Relaxed structures from a DFT study of N on O's site in amorphous In-Zn oxide (In:Zn = 1:2)

They can include metastable forms and reference structures, such as a clean host or a free molecule. Learned potentials proposed many of the starting structures, and made any amorphous part.

A periodic cell (In24NO83Zn48, charge -1), relaxed in r2SCAN:
156
Lattice="12.443 0 0 0 12.443 0 0 0 12.443" pbc="T T T"
In 1.56 10.964 0.014
O 8.876 6.03 0.058
O 1.545 6.54 0.154
O 11.384 11.527 0.248
O 8.899 9.634 0.302
O 3.743 10.79 0.268
Zn 7.738 1.833 0.45
In 3.744 6.116 0.502
In 11.028 9.509 0.726
In 4.243 0.397 0.751
O 4.229 8.184 0.944
O 4.794 2.382 1.132
O 2.021 0.261 1.193
Zn 0.651 1.635 1.192
O 11.073 1.945 1.218
Zn 6.179 7.661 1.227
O 8.437 0.112 1.382
O 11.314 7.532 1.445
O 5.817 5.708 1.47
O 6.494 10.494 1.523
O 0.727 9.764 1.584
O 0.726 3.75 1.704
Zn 3.201 3.321 1.758
In 7.919 5.163 1.849
In 1.068 7.676 1.844
In 10.448 0.022 2.026
O 7.608 3.017 2.05
In 4.464 9.978 2.131
Zn 11.286 3.53 2.337
O 7.798 7.624 2.345
In 8.29 9.625 2.376
O 3.293 5.272 2.454
O 9.859 4.859 2.716
O 10.312 10.248 2.683
Zn 6.908 12.018 2.695
Zn 5.758 2.598 2.794
O 4.262 11.981 2.848
Zn 10.72 6.571 2.993
O 12.306 0.131 3.07
Zn 1.495 4.803 3.15
Zn 2.35 0.296 3.221
O 2.646 2.214 3.222
O 0.205 6.264 3.287
Zn 0.588 10.732 3.365
In 5.111 5.537 3.523
O 2.368 8.057 3.456
Zn 8.252 1.883 3.639
O 5.232 8.935 3.722
O 6.432 1.039 3.774
O 7.23 5.406 3.961
O 9.757 0.686 4.06
O 7.758 10.765 4.083
O 11.386 3.211 4.312
Zn 8.028 7.138 4.29
O 5.058 3.599 4.382
O 10 7.526 4.508
Zn 10.585 9.422 4.476
Zn 9.549 4.152 4.553
Zn 4.868 0.233 4.71
O 0.059 9.402 4.734
O 1.798 11.63 4.724
In 11.778 1.177 4.809
In 0.837 7.42 4.876
In 3.809 8.23 5.025
In 3.032 2.942 5.124
O 1.868 4.839 5.083
Zn 6.351 9.778 5.137
O 8.2 2.968 5.239
Zn 8.974 11.786 5.276
O 4.685 6.326 5.455
Zn 6.591 4.045 5.648
O 1.018 2.178 5.744
O 7.405 8.223 5.726
In 12.375 4.255 5.926
O 5.471 11.318 5.948
O 3.753 1.16 6.036
Zn 1.373 10.103 6.117
O 10.024 10.332 6.089
O 10.241 4.893 6.178
Zn 10.521 6.81 6.309
O 2.126 8.257 6.278
Zn 3.221 5.527 6.526
O 0.007 6.395 6.51
O 4.843 8.823 6.746
In 1.741 0.481 6.778
Zn 6.295 7.029 6.794
O 11.774 0.365 6.872
Zn 7.999 1.959 6.894
Zn 8.643 9.165 6.913
O 8.418 0.107 7.017
O 7.229 5.255 7.149
O 3.23 3.696 7.158
O 6.242 2.712 7.384
Zn 11.459 10.866 7.36
Zn 6.646 11.93 7.357
In 4.188 10.695 7.611
N 2.142 11.069 7.615
Zn 9.085 4.461 7.665
O 9.668 7.72 7.723
O 12.212 3.564 7.942
Zn 1.129 7.493 7.885
In 4.357 2.003 8.022
Zn 11.165 1.845 8.084
O 0.066 9.311 8.149
O 7.503 10.249 8.086
O 9.263 2.578 8.243
O 2.95 6.468 8.193
Zn 1.693 3.335 8.394
Zn 4.273 7.835 8.409
O 5.192 0.056 8.556
O 2.299 1.533 8.653
Zn 6.327 4.176 8.685
O 6.271 7.462 8.784
Zn 8.801 11.479 8.804
Zn 8.308 6.712 8.964
O 10.572 10.763 9.15
O 9.774 5.283 9.344
Zn 1.536 10.308 9.325
In 10.822 8.555 9.359
O 4.056 9.481 9.363
In 11.847 5.035 9.456
O 0.055 6.995 9.455
O 4.609 3.619 9.646
Zn 6.927 9.193 9.625
Zn 3.315 5.238 9.716
O 1.486 4.527 9.946
O 11.057 1.543 10.04
Zn 9.015 1.759 10.003
O 7.195 5.15 10.079
O 8.748 8.297 10.081
Zn 1.829 1.128 10.532
Zn 5.333 12.345 10.481
Zn 5.967 6.48 10.587
O 0.886 11.806 10.601
O 8.81 12.312 10.574
In 11.178 12.031 10.701
O 6.128 10.545 10.832
O 4.074 6.618 10.914
Zn 8.808 4.664 11.031
Zn 0.888 7.717 11.091
O 1.949 9.315 11.091
O 3.741 0.987 11.166
Zn 4.333 2.851 11.428
O 11.386 8.309 11.425
In 4.348 9.149 11.391
O 8.927 2.817 11.629
O 11.492 4.734 11.599
O 0.733 2.246 11.733
Zn 11.061 2.615 11.778
O 6.404 7.975 11.756
Zn 8.378 7.903 11.92
O 6.304 0.599 12.139
In 1.113 4.322 12.073
In 7.61 11.311 12.147
Zn 10.838 6.461 12.322
O 3.187 4.135 12.357

A periodic cell (In24NO83Zn48, charge -1), relaxed in HSE06:
156
Lattice="12.443 0 0 0 12.443 0 0 0 12.443" pbc="T T T"
In 1.588 10.948 0.004
O 8.875 6.028 0.077
O 1.546 6.558 0.165
O 11.337 11.527 0.248
O 8.897 9.642 0.301
O 3.755 10.791 0.26
Zn 7.748 1.835 0.456
In 3.736 6.129 0.507
In 4.243 0.401 0.746
In 11.019 9.514 0.721
O 4.24 8.195 0.933
O 4.777 2.377 1.135
O 2.018 0.243 1.185
Zn 0.653 1.626 1.183
O 11.083 1.942 1.228
Zn 6.182 7.65 1.22
O 8.444 0.114 1.387
O 11.312 7.545 1.445
O 5.822 5.709 1.483
O 6.505 10.497 1.517
O 0.722 9.764 1.555
O 0.742 3.76 1.706
Zn 3.197 3.331 1.762
In 1.052 7.686 1.843
In 7.919 5.154 1.865
In 10.448 0.023 2.032
O 7.605 3.021 2.053
In 4.491 9.991 2.113
O 7.795 7.65 2.347
Zn 11.306 3.525 2.354
In 8.291 9.637 2.365
O 3.304 5.28 2.452
O 9.86 4.854 2.724
O 10.302 10.248 2.675
Zn 6.918 12.019 2.697
Zn 5.754 2.585 2.791
O 4.284 11.985 2.823
Zn 10.715 6.572 2.989
O 12.29 0.129 3.085
Zn 2.376 0.298 3.209
O 2.653 2.215 3.228
Zn 1.504 4.833 3.152
O 0.202 6.28 3.288
Zn 0.582 10.735 3.346
In 5.115 5.52 3.523
O 2.345 8.05 3.451
Zn 8.245 1.88 3.65
O 5.194 8.955 3.72
O 6.433 1.037 3.778
O 7.225 5.416 3.954
O 9.758 0.686 4.064
O 7.754 10.755 4.077
O 11.397 3.203 4.33
Zn 8.023 7.152 4.281
O 5.055 3.598 4.381
O 9.997 7.525 4.508
Zn 10.575 9.425 4.473
Zn 9.564 4.149 4.566
Zn 4.875 0.226 4.719
O 0.046 9.417 4.723
O 1.828 11.604 4.685
In 11.778 1.172 4.816
In 0.813 7.453 4.865
In 3.796 8.216 5.011
In 3.021 2.929 5.126
O 1.858 4.806 5.086
Zn 6.332 9.773 5.128
O 8.208 2.969 5.244
Zn 8.964 11.785 5.279
O 4.67 6.325 5.435
O 1.02 2.151 5.75
Zn 6.592 4.032 5.65
O 7.394 8.224 5.726
In 12.378 4.258 5.93
O 3.749 1.162 6.038
O 5.459 11.308 5.961
Zn 1.423 10.123 6.066
O 10.012 10.329 6.089
O 10.258 4.891 6.186
Zn 10.522 6.808 6.309
O 2.116 8.263 6.255
Zn 3.211 5.52 6.52
O 0.013 6.402 6.482
O 4.812 8.824 6.731
In 1.752 0.485 6.792
Zn 6.299 7.019 6.787
O 11.77 0.363 6.868
Zn 8 1.958 6.902
Zn 8.639 9.154 6.917
O 8.394 0.103 7.021
O 3.231 3.687 7.15
O 7.234 5.245 7.151
O 6.237 2.702 7.39
Zn 11.443 10.862 7.363
Zn 6.633 11.907 7.37
In 4.176 10.687 7.615
N 2.143 11.075 7.604
Zn 9.103 4.45 7.672
O 9.677 7.718 7.73
O 12.22 3.578 7.942
Zn 1.113 7.499 7.869
In 4.356 2.002 8.017
Zn 11.176 1.848 8.094
O 7.508 10.242 8.096
O 9.271 2.567 8.246
O 2.946 6.472 8.183
O 0.055 9.314 8.168
Zn 1.7 3.336 8.396
Zn 4.269 7.841 8.399
O 5.178 0.055 8.56
O 2.302 1.534 8.656
Zn 6.318 4.177 8.684
O 6.266 7.449 8.771
Zn 8.805 11.475 8.805
Zn 8.313 6.702 8.971
O 10.573 10.76 9.166
Zn 1.499 10.329 9.314
O 9.789 5.272 9.35
In 10.82 8.552 9.364
O 4.109 9.481 9.369
In 11.856 5.039 9.466
O 0.05 6.992 9.455
O 4.602 3.615 9.639
Zn 6.92 9.183 9.623
Zn 3.305 5.25 9.719
Zn 9.029 1.758 10.013
O 1.483 4.525 9.953
O 11.065 1.526 10.052
O 7.199 5.149 10.077
O 8.755 8.283 10.081
Zn 1.828 1.12 10.538
Zn 5.333 12.339 10.486
Zn 5.968 6.484 10.58
O 0.872 11.802 10.625
O 8.803 12.313 10.573
In 11.167 12.024 10.711
O 6.145 10.547 10.845
O 4.079 6.604 10.927
Zn 8.805 4.67 11.038
Zn 0.89 7.731 11.088
O 1.963 9.323 11.073
O 3.742 0.988 11.175
Zn 4.317 2.858 11.425
O 11.384 8.314 11.425
In 4.367 9.158 11.391
O 8.934 2.821 11.63
O 11.51 4.74 11.601
O 0.741 2.258 11.737
Zn 11.07 2.617 11.787
O 6.406 7.975 11.75
Zn 8.376 7.911 11.921
In 1.118 4.324 12.078
O 6.304 0.598 12.151
In 7.614 11.323 12.15
Zn 10.837 6.464 12.326
O 3.184 4.153 12.359
